Crystal record: ZrPt2Si3 (I4/mmm)

This crystal was derived from ZrNi2Si3 (I4/mmm; itself a constructed crystal) by replacing Ni by Pt.

r2SCAN: meta-GGA DFT (VASP), gave the structure
MACE-MPA-0: machine-learned potential, relaxed for itself
optPBE-vdW: plane-wave DFT (VASP), relaxed for itself

Computing times, on virtual CPUs of a shared AMD EPYC server
Method | k-points | One run
r2SCAN (VASP) | 8×8×8 | 4 min on 8 CPUs
optPBE-vdW (VASP) | 8×8×8 | 3.3 min on 6 CPUs
MACE-MPA-0 | n/a | under 1 s on 1 CPU
One run is the wall time to compute the 12-atom cell from scratch, at fixed geometry with those k-points, plus any analysis of its bands, orbitals and charges, which differs between methods.

A machine-learned potential finds that this structure, once disturbed, distorts and gains at least 19 meV per atom. optPBE-vdW is a nonlocal van der Waals functional whose exchange was fitted to molecular dimers. The density of states is a broadened average over interpolated bands, and can be 20% or more from the value at the Fermi level itself.

Method | Formation energy (eV/atom) | Volume per atom (Å³) | Density of states within 0.4 eV of E_F (states/eV per atom)
r2SCAN | −0.785 | 16.41 | 0.31
MACE-MPA-0 | −0.734 | 16.57 | n/a
optPBE-vdW | −0.656 | 16.87 | 0.35

It has no band gap in r2SCAN, and the states at the Fermi level are mainly Pt d and Zr d.

At 0 K, MACE-MPA-0 finds it unstable, with imaginary vibration at the zone centre (down to 144i cm⁻¹).

The crystal is tetragonal (I4/mmm). Its primitive cell in extended XYZ format, in Å:
12
Lattice="0 -4.0185 0 -4.0185 0 0 2.0093 -2.0093 -12.1951" pbc="T T T"
Si -2.009 -2.009 -4.72
Si 0 -4.019 -7.475
Si -2.009 -4.019 -11.035
Si 0 -2.009 -1.16
Si 0 -2.009 -11.035
Si -2.009 -4.019 -1.16
Pt -2.009 -4.019 -6.098
Pt 0 -2.009 -6.098
Pt -2.009 -2.009 -2.398
Pt 0 -4.019 -9.797
Zr -2.009 -2.009 -8.579
Zr 0 -4.019 -3.616